Relaxed point defects in Al2CdSiAs4 (I-42m)

Each is one defect in a periodic cell, named by the atoms that it adds and removes. Nearby atoms may have rearranged, and its site needn't be the most stable one. Unless it was free, the lattice is the bulk crystal's, which may come from another functional.

One interstitial H atom (Al12As24Cd6HSi6, charge +1), loosely relaxed in r2SCAN+rVV10:
49
Lattice="2.8867 -8.6602 -5.553 2.8867 8.6602 -5.553 8.6602 -2.8867 5.553" pbc="T T T"
Al 5.784 -2.9 -8.306
Al 8.732 -0.054 -8.209
Al 5.714 2.954 -8.222
As 4.434 -4.437 -6.945
As 7.088 -1.332 -6.938
As 4.443 1.315 -6.941
Si 5.826 -5.723 -5.579
Cd 2.894 -2.865 -5.52
Cd 8.663 -2.883 -5.522
Si 5.777 0.004 -5.519
Si 11.541 -0.007 -5.498
Cd 2.88 2.883 -5.532
Cd 8.658 2.892 -5.492
Si 5.76 5.766 -5.502
H 3.742 -7.873 -4.744
As 12.816 -4.496 -4.056
As 7.105 -4.434 -4.086
As 4.449 -1.319 -4.103
As 10.211 -1.327 -4.096
As 7.101 1.327 -4.098
As 4.438 4.431 -4.105
As 4.62 -6.931 -3.922
Al 2.887 0.019 -2.773
Al 11.536 2.86 -2.767
Al 8.629 5.765 -2.769
Al 8.668 -5.777 -2.746
Al 5.767 -2.872 -2.742
Al 11.524 -2.877 -2.737
Al 8.652 -0.001 -2.743
Al 5.777 2.884 -2.749
As 9.944 -9.945 -1.434
As 4.224 -4.194 -1.356
As 9.982 -4.215 -1.383
As 1.598 -1.597 -1.438
As 7.332 -1.563 -1.388
As 4.22 1.55 -1.395
As 9.979 1.556 -1.386
As 7.324 4.211 -1.384
As 7.352 -7.315 -1.349
Cd 11.197 5.429 -0.338
Si 8.653 -2.891 0.024
Cd 5.774 -0.013 0.023
Si 8.626 2.855 0.029
As 9.997 -7.327 1.434
As 4.206 -1.554 1.44
As 9.983 -1.56 1.438
As 7.336 -4.207 1.461
As 7.31 1.537 1.45
Al 8.675 0.001 2.786

One interstitial H atom (Al12As24Cd6HSi6, charge -1), loosely relaxed in r2SCAN+rVV10:
49
Lattice="2.8867 -8.6602 -5.553 2.8867 8.6602 -5.553 8.6602 -2.8867 5.553" pbc="T T T"
Cd 5.767 0.016 -11.014
Al 5.812 -2.835 -8.318
Al 8.686 0.012 -8.258
Al 5.778 2.914 -8.267
As 4.425 -4.346 -7.017
As 7.147 -1.333 -6.909
As 4.449 1.334 -6.937
Si 5.438 -6.129 -5.894
Cd 2.888 -2.852 -5.525
Si 5.786 0.001 -5.531
Cd 2.902 2.918 -5.533
Cd 8.59 -2.978 -5.406
As 6.941 -4.608 -4.227
As 12.859 -4.444 -4.105
As 4.465 -1.326 -4.112
As 10.229 -1.325 -4.129
As 7.143 1.351 -4.141
As 4.475 4.482 -4.125
As 4.418 -7.123 -3.998
Al 8.602 -5.706 -2.841
Al 5.836 -2.946 -2.842
Al 11.548 -2.873 -2.75
Al 8.685 0.015 -2.77
Al 2.92 0.055 -2.757
Al 5.851 2.941 -2.784
As 4.346 1.554 -1.482
As 10.032 -9.946 -1.388
As 7.378 -7.304 -1.401
As 4.233 -4.168 -1.399
As 9.981 -4.211 -1.417
As 7.344 -1.564 -1.439
As 1.575 -1.506 -1.383
As 10.006 1.593 -1.41
As 7.358 4.277 -1.387
H 1.656 1.601 -1.184
Si 8.68 -8.643 0.014
Cd 5.808 -5.74 -0.007
Si 8.682 -2.859 -0.009
Si 2.91 -2.844 0.011
Cd 5.812 -0.009 0
Si 8.657 2.898 0.008
As 7.355 -4.173 1.436
As 4.233 -1.519 1.447
As 10.002 -1.53 1.418
As 7.312 1.585 1.414
As 10.004 -7.318 1.456
Al 8.69 -5.729 2.798
Al 5.807 -2.834 2.804
Al 8.685 0.055 2.776

One interstitial H atom (Al12As24Cd6HSi6, atomic moments summing to 0.5 μB), loosely relaxed in r2SCAN+rVV10:
49
Lattice="2.8867 -8.6602 -5.553 2.8867 8.6602 -5.553 8.6602 -2.8867 5.553" pbc="T T T"
Cd 5.804 0.055 -10.993
Al 5.807 -2.84 -8.343
Al 8.724 -0.009 -8.232
Al 5.765 2.944 -8.236
As 4.407 -4.34 -7.054
As 7.124 -1.331 -6.924
As 4.452 1.325 -6.948
Si 5.412 -6.155 -6.006
Cd 8.593 -2.975 -5.468
Si 5.778 -0.002 -5.533
Si 11.567 0.013 -5.505
Cd 2.901 2.915 -5.544
As 6.905 -4.639 -4.181
As 12.87 -4.425 -4.113
As 4.456 -1.353 -4.139
As 10.214 -1.34 -4.12
As 7.139 1.341 -4.15
As 4.472 4.48 -4.134
As 4.547 -7 -3.943
Al 8.611 -5.74 -2.81
Al 5.803 -2.935 -2.808
Al 2.926 0.027 -2.799
Al 8.68 0.018 -2.77
Al 5.849 2.938 -2.81
Al 11.54 -2.883 -2.75
As 4.347 1.536 -1.524
As 10.051 -9.924 -1.361
As 7.38 -7.313 -1.364
As 4.227 -4.163 -1.364
As 9.973 -4.216 -1.417
As 7.343 -1.564 -1.442
As 1.596 -1.482 -1.355
As 10.007 1.592 -1.413
As 7.358 4.258 -1.397
H 1.607 1.566 -1.197
Cd 11.527 -5.766 0.017
Cd 5.811 -5.737 0.017
Si 8.674 -2.864 -0.008
Si 2.916 -2.832 0.04
Cd 5.802 -0.007 -0.012
Si 8.668 2.9 0
As 7.356 -4.171 1.448
As 10.001 -1.534 1.405
As 7.307 1.594 1.393
As 9.997 -7.309 1.479
As 4.257 -1.516 1.461
Al 8.667 0.057 2.741
Al 8.692 -5.711 2.824
Al 5.825 -2.832 2.831
